Relaxed structures: amorphous Hf36Zr35Al29 oxide

A learned potential made each cell by melting and quenching, and DFT then relaxed it at 0 K.

A cell of the glass, with its volume free (Al10Hf13O65Zr12), relaxed in r2SCAN+rVV10:
100
Lattice="10.7619 0 0 0 10.7619 0 0 0 10.7619" pbc="T T T"
Hf 6.401 2.963 0.042
Hf 8.258 0.149 0.117
Al 9.114 4.947 0.32
Hf 4.954 0.036 0.425
O 10.309 3.627 0.434
O 5.559 6.617 0.413
O 4.667 3.852 0.482
O 2.739 5.328 0.463
O 2.221 2.356 0.609
Hf 7.267 7.841 0.691
Hf 0.183 1.935 0.983
O 7.77 3.909 1.131
Al 1.167 5.849 1.08
O 6.48 1.289 1.183
O 8.503 6.327 1.286
O 8.97 1.427 1.444
Zr 3.778 7.348 1.516
O 8.43 9.418 1.46
O 4.651 9.143 1.577
O 1.69 7.294 1.924
Hf 3.276 3.736 1.97
O 4.313 0.794 2.236
O 1.405 4.872 2.58
Zr 8.557 2.851 2.794
O 7.004 7.707 2.795
O 10.685 2.287 2.937
O 3.869 5.624 2.882
O 5.031 3.271 3.035
Al 5.696 1.584 3.221
O 9.573 4.621 3.17
Zr 8.17 6.16 3.417
O 3.396 8.096 3.486
Zr 8.247 9.382 3.552
Hf 4.238 9.9 3.556
O 6.346 10.265 3.646
O 2.518 2.917 3.728
O 9.936 10.423 3.677
O 7.336 1.841 3.916
Hf 2.046 6.679 3.951
O 9.431 7.691 4.006
O 7.148 4.447 4.14
Zr 0.567 3.754 4.18
O 2.498 10.704 4.313
Zr 5.029 4.885 4.482
O 4.835 1.047 4.799
Hf 0.636 10.276 4.907
O 0.58 5.701 5.037
O 5.795 6.541 5.229
O 1.081 8.109 5.3
Zr 2.946 1.787 5.401
O 3.227 5.932 5.447
O 4.742 9.179 5.405
O 8.704 5.884 5.527
Al 10.136 6.957 5.499
O 9.768 3.312 5.561
Al 8.246 4.214 5.594
O 0.878 1.341 5.7
O 7.976 9.511 5.704
Hf 6.217 10.471 5.818
O 4.448 3.629 6.004
O 1.728 3.458 6.085
Zr 4.95 7.591 6.743
O 0.241 9.794 6.815
Al 0.193 2.692 6.932
O 7.211 3.919 6.976
O 6.648 1.277 7.11
Hf 2.443 5.035 7.137
Al 1.376 8.39 7.208
O 9.755 7.408 7.251
O 3.724 1.526 7.355
O 3.147 8.657 7.531
O 6.102 9.203 7.494
O 9.687 1.637 7.598
Zr 5.317 2.787 7.616
O 1.407 6.657 7.768
O 6.747 6.76 7.789
O 0.358 4.314 7.925
O 4.115 6.071 7.937
Zr 7.973 8.44 7.88
Al 8.1 1.26 8.076
Al 7.239 5.152 8.241
O 1.226 1.602 8.447
Hf 10.744 0.028 8.571
O 3.294 3.825 8.686
Hf 10.431 6.002 8.655
O 8.62 10.376 8.677
O 1.093 9.086 8.98
O 5.971 4.287 9.131
O 8.641 5.093 9.293
Al 2.836 8.974 9.277
Zr 2.926 1.903 9.415
O 7.726 1.9 9.642
O 5.017 1.729 9.669
O 8.356 7.86 9.722
Zr 4.297 5.518 9.889
O 3.282 10.558 9.982
O 3.379 7.628 10.247
O 10.39 0.353 10.535
O 6.52 9.749 10.525
O 10.716 6.038 10.621

A cell of the glass, with its volume free (Al10Hf13O65Zr12), relaxed in r2SCAN+rVV10:
100
Lattice="10.6945 0 0 0 10.6945 0 0 0 10.6945" pbc="T T T"
Hf 2.046 1.802 0.071
O 4.417 5.975 0.245
O 3.735 0.675 0.348
O 8.045 1.078 0.324
O 4.237 8.595 0.274
O 1.612 8.941 0.318
O 7.357 9.422 0.527
O 0.537 3.217 0.763
Zr 9.817 1.605 1.185
Al 9.509 4.908 1.215
O 1.822 6.054 1.195
O 8.398 6.346 1.198
O 8.622 3.399 1.275
O 9.976 10.015 1.303
O 3.103 2.89 1.468
O 6.137 4.737 1.504
Hf 8.747 8.266 1.693
Al 4.336 1.436 1.846
O 1.245 0.847 1.93
O 6.018 1.983 1.901
Hf 7.074 0.127 1.974
Al 4.892 5.899 1.997
Al 4.461 8.818 1.996
Al 7.058 3.367 2.067
Zr 1.797 4.433 2.284
O 5.15 10.386 2.29
Zr 1.118 9.366 2.419
O 10.483 5.1 2.629
O 5.47 7.469 2.614
O 2.885 8.647 2.707
O 8.694 1.087 2.936
O 3.637 5.232 3.019
O 10.384 7.969 2.961
O 7.636 9.243 3.197
O 3.61 1.445 3.48
Al 1.845 1.317 3.594
O 7.562 3.318 3.743
O 1.199 2.914 3.841
O 8.042 6.46 4.053
Hf 10.231 6.333 4.272
O 1.299 10.455 4.275
Hf 6.637 7.989 4.477
O 1.446 5.484 4.617
Hf 8.161 1.604 4.845
O 5.277 4.12 4.867
O 6.158 1.083 4.967
Zr 4.532 2.266 5.099
Zr 3.604 5.394 5.11
Zr 7.395 4.758 5.157
O 5.169 6.779 5.236
O 9.524 4.686 5.26
O 9.914 2.019 5.739
Zr 0.568 3.625 5.707
O 5.691 9.302 5.67
O 2.709 1.313 5.858
O 10.501 7.562 5.912
O 2.409 8.359 5.969
O 2.963 3.686 6.065
Hf 1.92 10.236 6.237
O 8.215 0.009 6.308
O 7.545 2.956 6.282
O 7.68 7.809 6.259
Hf 4.366 8.038 6.816
O 3.303 6.22 6.924
Hf 6.077 0.205 6.962
O 0.126 10.513 6.999
O 4.938 1.936 7.136
O 6.961 5.197 7.08
Zr 9.311 8.779 7.067
O 0.537 5.112 7.205
O 4.043 10.092 7.268
Zr 1.424 6.99 7.356
O 0.852 2.568 7.556
Hf 9.619 1.333 7.714
Zr 2.975 2.384 7.765
Al 7.118 6.787 7.818
O 5.674 7.645 8.186
O 7.524 1.394 8.343
Hf 7.292 3.491 8.265
O 0.372 8.442 8.335
O 8.706 7.281 8.387
O 9.303 3.256 8.583
O 3.022 8.222 8.659
O 8.976 10.112 8.823
O 2.524 0.725 8.865
Zr 0.521 4.266 9.047
O 5.923 10.35 9.013
O 1.643 6.041 9.209
O 2.391 3.354 9.45
O 5.709 3.542 9.467
Zr 3.969 9.929 9.455
O 7.204 5.688 9.55
Al 7.522 10.67 9.728
O 0.104 1.004 10.044
Al 8.745 6.557 10.015
Hf 10.685 9.552 9.984
O 9.928 5.261 10.232
Al 5.804 4.997 10.405
Hf 2.731 7.136 10.506
O 9.645 7.987 10.601
